Relaxed structures: Ru2Si on BAs(110)

The contact is strained to fit the semiconductor's face, in one or more orientations, and the learned potential PET-MAD chose the terminations. DFT then relaxed each cell, with the semiconductor's middle held.

A periodic cell with two interfaces (As52B52Ru48Si24), relaxed in r2SCAN:
176
Lattice="6.769 0 0 0 9.5728 0 -2.0109 3.2939 36.8015" pbc="T T T"
B 1.692 2.393 0
B 5.077 2.393 0
As 0 3.59 0
As 3.385 3.59 0
B 1.692 7.18 0
B 5.077 7.18 0
As 0 8.376 0
As 3.385 8.376 0
As 1.692 1.197 1.692
As 5.077 1.197 1.692
B 0 4.786 1.692
B 3.385 4.786 1.692
As 1.692 5.983 1.692
As 5.077 5.983 1.692
B 0 9.573 1.692
B 3.385 9.573 1.692
B 1.692 2.393 3.385
B 5.077 2.393 3.385
As 0 3.59 3.385
As 3.385 3.59 3.385
B 1.692 7.18 3.385
B 5.077 7.18 3.385
As 0 8.376 3.385
As 3.385 8.376 3.385
B 0.008 9.604 5.044
As 1.708 1.21 5.102
As 5.067 1.21 5.082
B 0 4.769 5.068
B 3.379 4.763 5.097
As 1.696 5.961 5.068
As 5.068 5.966 5.057
B 3.384 9.579 5.083
As 0.026 3.55 6.749
B 1.688 7.191 6.711
B 5.095 7.216 6.683
As 0.02 8.369 6.658
B 5.064 2.419 6.804
As 3.364 8.368 6.766
B 1.694 2.359 6.861
As 3.369 3.61 6.858
As 5.045 1.019 8.333
B 0.087 4.82 8.301
As 5.186 6.043 8.341
B -0.027 9.421 8.37
B 3.406 4.977 8.465
As 1.675 6.128 8.467
B 3.29 9.538 8.497
As 1.59 1.165 8.62
B -0.058 8.412 9.728
B 5.786 6.812 10.144
As 0.25 4.052 10.204
As 3.649 4.342 10.428
As 3.241 8.548 10.352
As 5.553 1.061 10.722
Ru 1.111 7.176 10.749
Ru 1.033 1.919 11.18
B 2.98 2.835 11.519
Ru 5.404 8.346 11.509
Ru 5.642 5.349 11.668
Ru 1.601 4.492 12.201
Si 1.497 9.217 12.164
Ru 3.645 10.517 12.175
Si 3.441 5.976 12.333
Si 5.975 2.883 12.425
B -0.226 7.955 13.256
Ru 4.027 3.727 13.405
Ru 1.745 7.129 13.435
Ru -0.326 10.229 13.382
Si 2.017 2.354 13.535
Si -0.006 5.687 13.821
Si 4.451 8.913 13.863
Ru 4.551 6.553 14.328
Ru -0.008 3.334 14.523
Ru 2.193 9.684 14.5
Ru 4.47 1.627 15.049
Ru 2.152 4.925 15.017
Ru -0.061 8.152 15.333
Si 4.303 3.972 15.798
Si 2.139 7.255 15.822
Si -0.059 10.493 15.861
Ru 1.931 2.303 16.086
Ru -0.47 5.45 16.155
Ru 4.101 8.623 16.198
Ru 3.77 5.975 16.969
Ru -0.75 2.866 17.072
Ru 1.671 9.265 17.19
Si 1.284 4.266 17.305
Si 3.647 10.694 17.328
Si 5.688 7.382 17.485
Ru 3.451 3.414 18.102
Ru 1.198 6.591 18.058
Ru 5.762 9.795 18.136
Ru 1.199 1.849 18.682
Ru 5.635 5.056 18.809
Ru 3.521 8.11 18.823
Si 3.365 5.736 19.342
Si -1.001 2.657 19.507
Si 1.443 9.181 19.612
Ru 1.451 4.371 19.792
Ru -0.558 7.759 19.774
Ru 3.769 10.765 19.799
Ru 3.97 3.796 20.665
Ru 1.839 7.015 20.691
Ru -0.259 10.366 20.826
Si 1.988 2.333 20.991
Si -0.127 5.66 20.97
Si 4.526 8.925 21.08
Ru 4.456 6.533 21.404
Ru -0.18 3.384 21.802
Ru 2.285 9.585 21.889
Ru 0.109 8.122 22.374
Ru 4.414 11.323 22.421
Ru 2.16 4.913 22.452
Si 4.391 4.19 22.912
Si 2.392 7.294 23.023
Ru 1.613 2.126 23.406
Ru -0.623 5.65 23.382
Si -0.352 10.262 23.375
Ru 4.406 8.592 23.481
Ru -0.86 2.956 24.536
Si 1.063 4.358 24.46
Si 3.526 10.528 24.464
Si -0.39 7.671 24.638
Ru 1.596 9.096 24.714
B 4.961 4.827 24.93
Ru 3.181 3.61 25.043
Ru 3.542 6.375 24.997
B 0.557 11.017 25.29
Ru -1.159 9.807 25.777
Ru -0.149 5.578 26.103
B 2.233 5.12 26.28
As 1.622 7.256 26.389
As 4.694 2.396 26.608
As 4.967 7.371 26.64
B 3.193 10.24 26.618
As 1.808 11.791 26.658
As -0.305 9.327 28.25
As -0.296 4.499 28.305
As 2.97 4.556 28.315
B 1.426 8.105 28.324
B 1.386 3.263 28.427
B 4.727 3.391 28.401
As 3.114 9.266 28.405
B 4.796 8.12 28.508
B -0.308 5.663 30.028
B 3.042 5.708 30.036
As 1.359 6.891 30.009
B -0.315 10.494 30.002
As 4.751 11.696 30.032
As 4.765 6.842 30.071
B 3.071 10.493 30.06
As 1.375 11.655 30.067
B 1.373 3.292 31.739
B 4.759 3.301 31.731
As -0.311 4.488 31.728
As 3.059 4.492 31.721
B 1.365 8.087 31.712
B 4.76 8.069 31.735
As -0.328 9.279 31.704
As 3.069 9.271 31.729
B -0.319 5.687 33.417
B 3.066 5.687 33.417
As 1.374 6.884 33.417
As 4.758 6.884 33.417
B -0.319 10.473 33.417
B 3.066 10.473 33.417
As 1.374 11.67 33.417
As 4.758 11.67 33.417
B 1.374 3.294 35.109
B 4.758 3.294 35.109
As -0.319 4.49 35.109
As 3.066 4.49 35.109
B 1.374 8.08 35.109
B 4.758 8.08 35.109
As -0.319 9.277 35.109
As 3.066 9.277 35.109
